Relaxed structures from a DFT study of the hcp Ru(0001) / 3 atomic planes of Ta-terminated WC-type TaN(0001) / hcp Ru(0001) junction

They can include metastable forms and reference structures, such as a clean host or a free molecule. Learned potentials proposed many of the starting structures, and made any amorphous part.

The stack (N13Ru160Ta26), relaxed in r2SCAN under constraints:
199
Lattice="10.7408 0 0 -5.3704 9.3018 0 0 0 38" pbc="T T F"
Ru 0 1.55 6.5
Ru 2.685 1.55 6.5
Ru 5.37 1.55 6.5
Ru 8.056 1.55 6.5
Ru -1.343 3.876 6.5
Ru 1.343 3.876 6.5
Ru 4.028 3.876 6.5
Ru 6.713 3.876 6.5
Ru -2.685 6.201 6.5
Ru 0 6.201 6.5
Ru 2.685 6.201 6.5
Ru 5.37 6.201 6.5
Ru -4.028 8.527 6.5
Ru -1.343 8.527 6.5
Ru 1.343 8.527 6.5
Ru 4.028 8.527 6.5
Ru 0 0 8.639
Ru 2.685 0 8.639
Ru 5.37 0 8.639
Ru 8.056 0 8.639
Ru -1.343 2.325 8.639
Ru 1.343 2.325 8.639
Ru 4.028 2.325 8.639
Ru 6.713 2.325 8.639
Ru -2.685 4.651 8.639
Ru 0 4.651 8.639
Ru 2.685 4.651 8.639
Ru 5.37 4.651 8.639
Ru -4.028 6.976 8.639
Ru -1.343 6.976 8.639
Ru 1.343 6.976 8.639
Ru 4.028 6.976 8.639
Ru 2.68 1.538 10.781
Ru 5.378 1.545 10.778
Ru -0.003 1.551 10.783
Ru 8.062 1.556 10.781
Ru -1.331 3.88 10.779
Ru 1.344 3.865 10.782
Ru 4.026 3.859 10.762
Ru 6.726 3.882 10.76
Ru -2.688 6.214 10.774
Ru -0.003 6.199 10.788
Ru 2.672 6.193 10.775
Ru 5.355 6.208 10.758
Ru -4.04 8.531 10.782
Ru -1.347 8.528 10.787
Ru 1.342 8.526 10.788
Ru 4.015 8.535 10.778
Ru 5.37 4.649 12.845
Ru 8.046 0.028 12.932
Ru 10.707 0.012 12.914
Ru -1.324 2.345 12.914
Ru 1.34 2.299 12.919
Ru 4.035 2.285 12.892
Ru 6.741 2.354 12.887
Ru 0.025 4.639 12.93
Ru 2.692 4.607 12.889
Ru -2.652 4.684 12.882
Ru -1.353 6.987 12.925
Ru 1.333 6.963 12.925
Ru 3.978 6.986 12.881
Ru 6.67 6.99 12.886
Ru -2.714 9.287 12.931
Ru 0.006 9.301 12.924
Ru 5.238 6.161 14.945
Ru 5.46 1.539 15.048
Ru 4.134 3.784 14.984
Ru 6.746 4.008 14.957
Ru -2.733 6.293 15.046
Ru -0.011 1.549 15.134
Ru 2.697 1.48 15.105
Ru 8.055 1.664 15.093
Ru 1.429 3.809 15.097
Ru -1.296 3.929 15.113
Ru 2.629 6.121 15.051
Ru -0.035 6.24 15.102
Ru -4.144 8.473 15.089
Ru -1.308 8.53 15.098
Ru 1.307 8.481 15.096
Ru 3.941 8.527 15.105
Ta 7.41 0.553 17.301
Ta 4.409 1.346 17.31
Ta 6.504 3.335 17.331
Ta 3.546 4.26 17.348
Ta 0.722 4.868 17.327
Ta -2.125 5.477 17.332
Ta 5.849 6.343 17.343
Ta 2.927 7.082 17.332
Ta -2.916 8.471 17.319
Ta 1.549 2.047 17.372
Ta -1.283 2.671 17.375
Ta -0.051 7.727 17.365
Ta 4.979 9.205 17.376
N 5.706 0.127 18.599
N 1.212 6.574 18.638
N -1.695 7.211 18.637
N 2.834 0.82 18.697
N 7.756 2.209 18.689
N 4.83 2.993 18.657
N 6.918 5.052 18.697
N 4.122 5.889 18.698
N -4.531 7.948 18.737
N 3.284 8.732 18.706
N -0.037 1.513 18.796
N 1.994 3.73 18.757
N -0.913 4.367 18.757
Ta 6.061 1.736 20.019
Ta 0.35 3.214 20.029
Ta -3.247 6.682 20.046
Ta 1.582 8.27 20.019
Ta -1.251 8.894 20.023
Ta 1.26 0.293 20.085
Ta 9 1.086 20.093
Ta 3.215 2.47 20.075
Ta 8.113 3.859 20.062
Ta 5.19 4.598 20.052
Ta 2.423 5.465 20.062
Ta -0.424 6.073 20.068
Ta 4.535 7.606 20.064
Ru 0.209 0.101 22.347
Ru 5.68 0.092 22.26
Ru 2.972 0.16 22.289
Ru 1.606 2.412 22.297
Ru 7.098 2.416 22.289
Ru -1.009 2.461 22.299
Ru 4.443 2.469 22.306
Ru 3.031 4.65 22.349
Ru 0.333 4.702 22.293
Ru -2.33 4.821 22.344
Ru 1.595 7.013 22.282
Ru -1.131 7.134 22.298
Ru 2.984 9.279 22.302
Ru 5.801 4.781 22.45
Ru 4.293 6.934 22.438
Ru -3.836 7.159 22.411
Ru 0.292 1.642 24.471
Ru 5.703 1.628 24.481
Ru 8.363 1.613 24.462
Ru 3.012 1.656 24.464
Ru -1.035 3.979 24.469
Ru 1.651 3.955 24.47
Ru 4.369 3.952 24.509
Ru 7.061 3.956 24.514
Ru -2.394 6.335 24.505
Ru 0.274 6.303 24.464
Ru 2.951 6.258 24.513
Ru 5.669 6.293 24.55
Ru -1.041 8.643 24.476
Ru 1.622 8.597 24.481
Ru 4.298 8.588 24.508
Ru -3.737 8.657 24.502
Ru 0.291 0.095 26.617
Ru 2.988 0.102 26.614
Ru 5.672 0.09 26.612
Ru 8.348 0.084 26.614
Ru -1.043 2.415 26.606
Ru 1.645 2.414 26.607
Ru 4.339 2.411 26.613
Ru 7.024 2.407 26.617
Ru -2.373 4.749 26.619
Ru 0.301 4.743 26.607
Ru 2.986 4.728 26.621
Ru 5.684 4.734 26.637
Ru -3.727 7.083 26.633
Ru -1.046 7.077 26.612
Ru 1.629 7.062 26.616
Ru 4.313 7.06 26.635
Ru 0.298 1.64 28.756
Ru 2.983 1.64 28.756
Ru 5.669 1.64 28.756
Ru 8.354 1.64 28.756
Ru -1.044 3.965 28.756
Ru 1.641 3.965 28.756
Ru 4.326 3.965 28.756
Ru 7.011 3.965 28.756
Ru -2.387 6.291 28.756
Ru 0.298 6.291 28.756
Ru 2.983 6.291 28.756
Ru 5.669 6.291 28.756
Ru -3.73 8.616 28.756
Ru -1.044 8.616 28.756
Ru 1.641 8.616 28.756
Ru 4.326 8.616 28.756
Ru 0.298 0.09 30.895
Ru 2.983 0.09 30.895
Ru 5.669 0.09 30.895
Ru 8.354 0.09 30.895
Ru -1.044 2.415 30.895
Ru 1.641 2.415 30.895
Ru 4.326 2.415 30.895
Ru 7.011 2.415 30.895
Ru -2.387 4.741 30.895
Ru 0.298 4.741 30.895
Ru 2.983 4.741 30.895
Ru 5.669 4.741 30.895
Ru -3.73 7.066 30.895
Ru -1.044 7.066 30.895
Ru 1.641 7.066 30.895
Ru 4.326 7.066 30.895

The stack (N13Ru160Ta26), relaxed in r2SCAN under constraints:
199
Lattice="10.7408 0 0 -5.3704 9.3018 0 0 0 38" pbc="T T F"
Ru 0 1.55 6.5
Ru 2.685 1.55 6.5
Ru 5.37 1.55 6.5
Ru 8.056 1.55 6.5
Ru -1.343 3.876 6.5
Ru 1.343 3.876 6.5
Ru 4.028 3.876 6.5
Ru 6.713 3.876 6.5
Ru -2.685 6.201 6.5
Ru 0 6.201 6.5
Ru 2.685 6.201 6.5
Ru 5.37 6.201 6.5
Ru -4.028 8.527 6.5
Ru -1.343 8.527 6.5
Ru 1.343 8.527 6.5
Ru 4.028 8.527 6.5
Ru 0 0 8.639
Ru 2.685 0 8.639
Ru 5.37 0 8.639
Ru 8.056 0 8.639
Ru -1.343 2.325 8.639
Ru 1.343 2.325 8.639
Ru 4.028 2.325 8.639
Ru 6.713 2.325 8.639
Ru -2.685 4.651 8.639
Ru 0 4.651 8.639
Ru 2.685 4.651 8.639
Ru 5.37 4.651 8.639
Ru -4.028 6.976 8.639
Ru -1.343 6.976 8.639
Ru 1.343 6.976 8.639
Ru 4.028 6.976 8.639
Ru 5.36 1.558 10.749
Ru -0.001 1.548 10.788
Ru 2.669 1.538 10.768
Ru 8.059 1.559 10.772
Ru -1.344 3.88 10.792
Ru 1.34 3.876 10.791
Ru 4.014 3.888 10.774
Ru 6.705 3.887 10.776
Ru -2.686 6.191 10.785
Ru 0.008 6.197 10.785
Ru 2.689 6.207 10.785
Ru 5.366 6.202 10.783
Ru -4.026 8.514 10.783
Ru -1.343 8.51 10.762
Ru 1.36 8.531 10.761
Ru 4.041 8.53 10.78
Ru 0.014 9.3 12.832
Ru 8.094 0.025 12.89
Ru -1.344 2.335 12.928
Ru 1.336 2.309 12.926
Ru 3.972 2.335 12.851
Ru 6.687 2.35 12.863
Ru 8.034 4.644 12.938
Ru 0.006 4.653 12.933
Ru 2.674 4.677 12.935
Ru 5.335 4.663 12.91
Ru -1.33 6.947 12.91
Ru 6.712 6.949 12.922
Ru 1.372 7.004 12.9
Ru 4.04 6.992 12.923
Ru -5.342 9.287 12.929
Ru -2.673 9.256 12.885
Ru 5.276 1.542 14.861
Ru 2.648 1.458 15.043
Ru 8.01 1.64 15.04
Ru -1.215 8.474 15.003
Ru 1.38 8.662 14.988
Ru -0.021 1.579 15.108
Ru 1.302 3.829 15.1
Ru 3.936 3.843 15.098
Ru 6.602 3.821 15.076
Ru -1.309 3.87 15.106
Ru -2.652 6.149 15.133
Ru 0.064 6.192 15.074
Ru 5.34 6.195 15.127
Ru 2.68 6.296 15.126
Ru -3.942 8.445 15.093
Ru 4.091 8.569 15.114
Ta 0.678 0.143 17.346
Ta 8.584 0.768 17.318
Ta 5.784 1.572 17.272
Ta 2.839 2.338 17.34
Ta 7.792 3.743 17.31
Ta 1.979 5.131 17.332
Ta 1.096 7.887 17.337
Ta -0.081 3.005 17.392
Ta 4.901 4.487 17.355
Ta -0.98 5.876 17.351
Ta 6.857 6.609 17.373
Ta 4.018 7.271 17.388
Ta -1.897 8.751 17.362
N 6.907 0.348 18.64
N 4.102 1.093 18.606
N 8.98 2.502 18.644
N 6.112 3.217 18.626
N 1.196 1.782 18.705
N 3.251 3.965 18.702
N 0.305 4.666 18.701
N -2.64 5.367 18.701
N -0.585 7.55 18.697
N 5.24 6.115 18.776
N 2.372 6.83 18.758
N -3.491 8.24 18.796
N 4.445 8.985 18.762
Ta 2.509 0.582 20.039
Ta 7.334 2.061 20.014
Ta 4.495 2.723 20.029
Ta 6.45 4.846 20.047
Ta 0.692 6.328 20.01
Ta -0.484 1.445 20.065
Ta 1.591 3.457 20.052
Ta -1.368 4.201 20.071
Ta 3.56 5.59 20.092
Ta -2.229 6.994 20.062
Ta 5.568 7.761 20.13
Ta 2.769 8.564 20.085
Ta -0.067 9.189 20.056
Ru 7.261 0.763 22.288
Ru 4.554 0.886 22.309
Ru 8.673 3.035 22.276
Ru 0.547 3.14 22.329
Ru 6.013 3.137 22.275
Ru 3.264 3.183 22.269
Ru -0.69 5.503 22.302
Ru 1.921 5.462 22.296
Ru 4.751 5.511 22.325
Ru 7.417 5.489 22.304
Ru 0.633 7.753 22.294
Ru 9.972 0.67 22.414
Ru 1.826 0.857 22.398
Ru 3.343 7.691 22.362
Ru -2.036 7.874 22.359
Ru 6.077 7.789 22.541
Ru 5.954 0.045 24.473
Ru 8.63 0.004 24.512
Ru 3.285 0.075 24.516
Ru -0.76 2.328 24.501
Ru 7.313 2.339 24.479
Ru 1.942 2.384 24.491
Ru 4.642 2.383 24.48
Ru -2.061 4.654 24.467
Ru 0.606 4.679 24.469
Ru 3.319 4.688 24.463
Ru 6.018 4.668 24.492
Ru -0.723 7.023 24.476
Ru 1.956 6.997 24.474
Ru 4.666 6.982 24.539
Ru 0.598 0.031 24.569
Ru -3.36 6.997 24.551
Ru 1.955 0.821 26.64
Ru 4.639 0.817 26.619
Ru 7.313 0.802 26.621
Ru 9.993 0.801 26.64
Ru 0.605 3.135 26.617
Ru 3.299 3.141 26.617
Ru 5.988 3.13 26.619
Ru 8.665 3.125 26.617
Ru 4.649 5.445 26.625
Ru 7.34 5.444 26.628
Ru -0.727 5.456 26.61
Ru 1.957 5.452 26.61
Ru -2.056 7.794 26.634
Ru 0.614 7.784 26.614
Ru 3.295 7.773 26.629
Ru 5.994 7.774 26.652
Ru 0.614 0.03 28.762
Ru 3.299 0.03 28.762
Ru 5.984 0.03 28.762
Ru 8.669 0.03 28.762
Ru -0.729 2.356 28.762
Ru 1.956 2.356 28.762
Ru 4.642 2.356 28.762
Ru 7.327 2.356 28.762
Ru -2.071 4.681 28.762
Ru 0.614 4.681 28.762
Ru 3.299 4.681 28.762
Ru 5.984 4.681 28.762
Ru -3.414 7.007 28.762
Ru -0.729 7.007 28.762
Ru 1.956 7.007 28.762
Ru 4.642 7.007 28.762
Ru 1.956 0.806 30.902
Ru 4.642 0.806 30.902
Ru 7.327 0.806 30.902
Ru 10.012 0.806 30.902
Ru 0.614 3.131 30.902
Ru 3.299 3.131 30.902
Ru 5.984 3.131 30.902
Ru 8.669 3.131 30.902
Ru -0.729 5.457 30.902
Ru 1.956 5.457 30.902
Ru 4.642 5.457 30.902
Ru 7.327 5.457 30.902
Ru -2.071 7.782 30.902
Ru 0.614 7.782 30.902
Ru 3.299 7.782 30.902
Ru 5.984 7.782 30.902

The stack (N13Ru160Ta26), relaxed in r2SCAN under constraints:
199
Lattice="10.7408 0 0 -5.3704 9.3018 0 0 0 38" pbc="T T F"
Ru 0 1.55 6.5
Ru 2.685 1.55 6.5
Ru 5.37 1.55 6.5
Ru 8.056 1.55 6.5
Ru -1.343 3.876 6.5
Ru 1.343 3.876 6.5
Ru 4.028 3.876 6.5
Ru 6.713 3.876 6.5
Ru -2.685 6.201 6.5
Ru 0 6.201 6.5
Ru 2.685 6.201 6.5
Ru 5.37 6.201 6.5
Ru -4.028 8.527 6.5
Ru -1.343 8.527 6.5
Ru 1.343 8.527 6.5
Ru 4.028 8.527 6.5
Ru 0 0 8.639
Ru 2.685 0 8.639
Ru 5.37 0 8.639
Ru 8.056 0 8.639
Ru -1.343 2.325 8.639
Ru 1.343 2.325 8.639
Ru 4.028 2.325 8.639
Ru 6.713 2.325 8.639
Ru -2.685 4.651 8.639
Ru 0 4.651 8.639
Ru 2.685 4.651 8.639
Ru 5.37 4.651 8.639
Ru -4.028 6.976 8.639
Ru -1.343 6.976 8.639
Ru 1.343 6.976 8.639
Ru 4.028 6.976 8.639
Ru 2.688 1.54 10.782
Ru 5.369 1.534 10.761
Ru 0.013 1.555 10.779
Ru 8.07 1.557 10.76
Ru -1.344 3.888 10.774
Ru 1.342 3.874 10.787
Ru 4.015 3.868 10.774
Ru 6.698 3.883 10.757
Ru -2.697 6.207 10.779
Ru -0.002 6.204 10.787
Ru 2.686 6.202 10.789
Ru 5.358 6.211 10.779
Ru -4.029 8.528 10.783
Ru -1.346 8.514 10.779
Ru 1.352 8.521 10.778
Ru 4.035 8.533 10.783
Ru 6.715 2.323 12.845
Ru 0.021 0.017 12.918
Ru 8.087 0.029 12.89
Ru 1.37 2.314 12.929
Ru 4.039 2.285 12.891
Ru -1.31 2.357 12.885
Ru 2.679 4.641 12.926
Ru -0.006 4.662 12.921
Ru 5.321 4.664 12.878
Ru 8.013 4.667 12.879
Ru -1.368 6.959 12.93
Ru 1.354 6.977 12.927
Ru 4.023 7.005 12.934
Ru 6.682 6.989 12.913
Ru -2.683 9.274 12.915
Ru 0.011 9.26 12.89
Ru 6.581 3.837 14.939
Ru 5.476 1.458 14.972
Ru 8.089 1.688 14.972
Ru -1.388 3.967 15.037
Ru 2.782 1.482 15.094
Ru 0.052 1.604 15.099
Ru 3.97 3.796 15.054
Ru 1.315 3.912 15.096
Ru -2.799 6.148 15.088
Ru 0.047 6.201 15.099
Ru 2.659 6.157 15.102
Ru 5.294 6.206 15.12
Ru -4.03 8.529 15.135
Ru -1.322 8.454 15.108
Ru 1.435 8.518 15.051
Ru 4.033 8.639 15.097
Ta 7.899 0.975 17.343
Ta 2.13 2.567 17.319
Ta -0.736 3.17 17.303
Ta 7.237 4.01 17.319
Ta 4.315 4.757 17.339
Ta -1.542 6.174 17.301
Ta 3.424 7.528 17.327
Ta 0.41 8.328 17.327
Ta 0.088 0.353 17.372
Ta 4.951 1.918 17.353
Ta 1.341 5.425 17.367
Ta 6.335 6.896 17.375
Ta -2.45 9.043 17.381
N 8.366 2.723 18.642
N 2.606 4.253 18.644
N -0.332 4.905 18.595
N 1.7 7.096 18.638
N 6.207 0.656 18.707
N 0.504 2.079 18.697
N 5.542 3.501 18.685
N -3.163 5.648 18.683
N -1.199 7.81 18.71
N 3.775 9.206 18.75
N 3.384 1.433 18.752
N 4.68 6.363 18.755
N -4.03 8.555 18.799
Ta 6.798 2.239 20.039
Ta 0.921 3.805 20.021
Ta -1.913 4.416 20.012
Ta 0.044 6.564 20.019
Ta 5.039 8.034 20.027
Ta 4.513 0.146 20.075
Ta 1.744 0.988 20.091
Ta 9.62 1.591 20.076
Ta 3.852 3.181 20.051
Ta 5.97 5.13 20.068
Ta 2.956 5.931 20.065
Ta -2.82 7.284 20.093
Ta 2.065 8.702 20.052
Ru 10.43 0.25 22.298
Ru 7.774 0.366 22.338
Ru 0.952 2.558 22.295
Ru 8.963 2.68 22.299
Ru 2.341 4.827 22.295
Ru -0.337 4.935 22.258
Ru 4.938 4.948 22.342
Ru 7.698 5.012 22.286
Ru -1.567 7.317 22.306
Ru 1.08 7.261 22.273
Ru 3.715 7.308 22.291
Ru 6.328 7.263 22.294
Ru 2.392 0.196 22.358
Ru 3.654 2.476 22.423
Ru 6.266 2.706 22.417
Ru 5.163 0.327 22.455
Ru -0.366 1.849 24.464
Ru 2.314 1.805 24.509
Ru 5.03 1.841 24.548
Ru 7.705 1.878 24.502
Ru 0.982 4.146 24.475
Ru 3.658 4.134 24.503
Ru -1.684 4.191 24.477
Ru 6.364 4.205 24.502
Ru -2.998 6.506 24.463
Ru -0.308 6.475 24.48
Ru 2.351 6.46 24.458
Ru 5.02 6.488 24.466
Ru -4.36 8.802 24.473
Ru -1.639 8.798 24.514
Ru 1.053 8.802 24.515
Ru 3.695 8.824 24.467
Ru 2.348 0.275 26.619
Ru 5.047 0.28 26.636
Ru 7.73 0.295 26.619
Ru 10.403 0.288 26.606
Ru 0.991 2.608 26.614
Ru 3.675 2.606 26.633
Ru 6.376 2.629 26.632
Ru 9.057 2.622 26.611
Ru -0.337 4.937 26.611
Ru 2.34 4.932 26.61
Ru 5.022 4.943 26.615
Ru 7.72 4.951 26.614
Ru -1.669 7.258 26.614
Ru 1.016 7.254 26.615
Ru 3.689 7.263 26.604
Ru 6.377 7.261 26.606
Ru -0.338 1.837 28.754
Ru 2.347 1.837 28.754
Ru 5.032 1.837 28.754
Ru 7.717 1.837 28.754
Ru -1.681 4.162 28.754
Ru 1.004 4.162 28.754
Ru 3.69 4.162 28.754
Ru 6.375 4.162 28.754
Ru -3.023 6.488 28.754
Ru -0.338 6.488 28.754
Ru 2.347 6.488 28.754
Ru 5.032 6.488 28.754
Ru -4.366 8.813 28.754
Ru -1.681 8.813 28.754
Ru 1.004 8.813 28.754
Ru 3.69 8.813 28.754
Ru 2.347 0.287 30.893
Ru 5.032 0.287 30.893
Ru 7.717 0.287 30.893
Ru 10.403 0.287 30.893
Ru 1.004 2.612 30.893
Ru 3.69 2.612 30.893
Ru 6.375 2.612 30.893
Ru 9.06 2.612 30.893
Ru -0.338 4.937 30.893
Ru 2.347 4.937 30.893
Ru 5.032 4.937 30.893
Ru 7.718 4.937 30.893
Ru -1.681 7.263 30.893
Ru 1.004 7.263 30.893
Ru 3.69 7.263 30.893
Ru 6.375 7.263 30.893

The stack (N13Ru159Ta26), relaxed in r2SCAN under constraints:
198
Lattice="10.7408 0 0 -5.3704 9.3018 0 0 0 38" pbc="T T F"
Ru 0 1.55 6.5
Ru 2.685 1.55 6.5
Ru 5.37 1.55 6.5
Ru 8.056 1.55 6.5
Ru -1.343 3.876 6.5
Ru 1.343 3.876 6.5
Ru 4.028 3.876 6.5
Ru 6.713 3.876 6.5
Ru -2.685 6.201 6.5
Ru 0 6.201 6.5
Ru 2.685 6.201 6.5
Ru 5.37 6.201 6.5
Ru -4.028 8.527 6.5
Ru -1.343 8.527 6.5
Ru 1.343 8.527 6.5
Ru 4.028 8.527 6.5
Ru 0 0 8.639
Ru 2.685 0 8.639
Ru 5.37 0 8.639
Ru 8.056 0 8.639
Ru -1.343 2.325 8.639
Ru 1.343 2.325 8.639
Ru 4.028 2.325 8.639
Ru 6.713 2.325 8.639
Ru -2.685 4.651 8.639
Ru 0 4.651 8.639
Ru 2.685 4.651 8.639
Ru 5.37 4.651 8.639
Ru -4.028 6.976 8.639
Ru -1.343 6.976 8.639
Ru 1.343 6.976 8.639
Ru 4.028 6.976 8.639
Ru -0.004 1.548 10.784
Ru 2.677 1.535 10.776
Ru 5.385 1.544 10.772
Ru 8.062 1.559 10.786
Ru -1.335 3.881 10.786
Ru 1.335 3.864 10.777
Ru 4.024 3.863 10.75
Ru 6.728 3.883 10.762
Ru -2.688 6.211 10.784
Ru -0.005 6.2 10.793
Ru 2.671 6.201 10.77
Ru 5.356 6.217 10.757
Ru -4.038 8.531 10.784
Ru -1.345 8.528 10.793
Ru 1.341 8.529 10.79
Ru 4.015 8.54 10.78
Ru 5.372 4.666 12.822
Ru 5.38 0.008 12.929
Ru 8.049 0.032 12.936
Ru 10.712 0.007 12.926
Ru -1.326 2.341 12.928
Ru 1.343 2.292 12.913
Ru 4.043 2.278 12.856
Ru 6.743 2.358 12.892
Ru 0.014 4.636 12.936
Ru 2.672 4.622 12.86
Ru -2.664 4.675 12.914
Ru -1.352 6.984 12.931
Ru 1.331 6.973 12.931
Ru 3.977 7 12.883
Ru 6.672 6.996 12.894
Ru -2.709 9.287 12.943
Ru 4.081 3.816 14.852
Ru 6.698 4.013 15.011
Ru 2.626 6.12 15.049
Ru 5.237 6.169 14.954
Ru -0.003 1.531 15.129
Ru 2.749 1.505 15.125
Ru 5.45 1.576 15.057
Ru 8.075 1.658 15.105
Ru 1.438 3.802 15.07
Ru -1.3 3.916 15.149
Ru -0.025 6.236 15.097
Ru -2.72 6.272 15.065
Ru -4.127 8.476 15.12
Ru -1.301 8.517 15.098
Ru 1.308 8.504 15.103
Ru 3.945 8.55 15.124
Ta 4.556 1.23 17.342
Ta 3.695 4.166 17.253
Ta 0.841 4.822 17.31
Ta -1.974 5.458 17.333
Ta 5.982 6.283 17.309
Ta 3.029 7.034 17.337
Ta -2.813 8.404 17.327
Ta 7.548 0.488 17.368
Ta 1.634 1.942 17.371
Ta -1.164 2.596 17.427
Ta 6.74 3.231 17.352
Ta 0.075 7.682 17.377
Ta 5.043 9.135 17.427
N 4.988 2.949 18.566
N 2.143 3.624 18.632
N 7.088 4.993 18.634
N 4.234 5.757 18.589
N 1.348 6.483 18.635
N 5.863 0.093 18.687
N 2.928 0.77 18.694
N -0.72 4.268 18.742
N -1.584 7.177 18.666
N -4.504 7.904 18.738
N 0.009 1.417 18.889
N 8.004 2.116 18.865
N 3.387 8.708 18.858
Ta 6.258 1.802 20.026
Ta 3.406 2.452 20.003
Ta 5.415 4.577 19.976
Ta 2.556 5.269 19.992
Ta -0.331 5.99 20.008
Ta -3.23 6.7 19.998
Ta -1.156 8.874 20.018
Ta 1.359 0.221 20.082
Ta 0.573 3.085 20.066
Ta 8.349 3.903 20.061
Ta 4.536 7.374 20.054
Ta 1.656 8.144 20.051
Ta 9.147 0.977 20.485
Ru 3.664 0.985 22.216
Ru 5.059 3.257 22.239
Ru 2.402 3.403 22.243
Ru 3.855 5.631 22.246
Ru 6.514 5.571 22.2
Ru 1.126 5.739 22.201
Ru 6.504 0.863 22.317
Ru 7.779 3.109 22.339
Ru -0.404 3.342 22.327
Ru -1.615 5.692 22.27
Ru -0.295 7.93 22.276
Ru -2.9 7.956 22.27
Ru 2.616 8.063 22.34
Ru 5.198 8.092 22.331
Ru 0.903 1.112 22.355
Ru 2.4 0.239 24.43
Ru 5.078 0.212 24.418
Ru 6.411 2.509 24.441
Ru 1.07 2.597 24.446
Ru 3.741 2.551 24.427
Ru 5.118 4.843 24.426
Ru 7.785 4.842 24.424
Ru -0.253 4.902 24.42
Ru 2.442 4.891 24.429
Ru -1.606 7.196 24.435
Ru 1.11 7.204 24.428
Ru 3.813 7.179 24.442
Ru 6.471 7.173 24.418
Ru 7.835 0.232 24.48
Ru 10.441 0.253 24.49
Ru 9.124 2.498 24.481
Ru 1.078 1.007 26.57
Ru 3.756 0.998 26.556
Ru 6.44 0.987 26.579
Ru 9.132 0.997 26.589
Ru -0.27 3.334 26.579
Ru 2.417 3.333 26.563
Ru 5.098 3.312 26.563
Ru 7.782 3.317 26.567
Ru -1.61 5.644 26.553
Ru 3.776 5.644 26.563
Ru 6.449 5.64 26.555
Ru 1.084 5.652 26.556
Ru -2.951 7.973 26.555
Ru -0.262 7.973 26.555
Ru 2.429 7.968 26.569
Ru 5.118 7.969 26.581
Ru 2.418 0.221 28.702
Ru 5.103 0.221 28.702
Ru 7.788 0.221 28.702
Ru 10.473 0.221 28.702
Ru 1.075 2.547 28.702
Ru 3.76 2.547 28.702
Ru 6.445 2.547 28.702
Ru 9.131 2.547 28.702
Ru -0.268 4.872 28.702
Ru 2.418 4.872 28.702
Ru 5.103 4.872 28.702
Ru 7.788 4.872 28.702
Ru -1.61 7.198 28.702
Ru 1.075 7.198 28.702
Ru 3.76 7.198 28.702
Ru 6.445 7.198 28.702
Ru 1.075 0.997 30.841
Ru 3.76 0.997 30.841
Ru 6.445 0.997 30.841
Ru 9.131 0.997 30.841
Ru -0.268 3.322 30.841
Ru 2.418 3.322 30.841
Ru 5.103 3.322 30.841
Ru 7.788 3.322 30.841
Ru -1.61 5.647 30.841
Ru 1.075 5.647 30.841
Ru 3.76 5.647 30.841
Ru 6.445 5.647 30.841
Ru -2.953 7.973 30.841
Ru -0.268 7.973 30.841
Ru 2.418 7.973 30.841
Ru 5.103 7.973 30.841
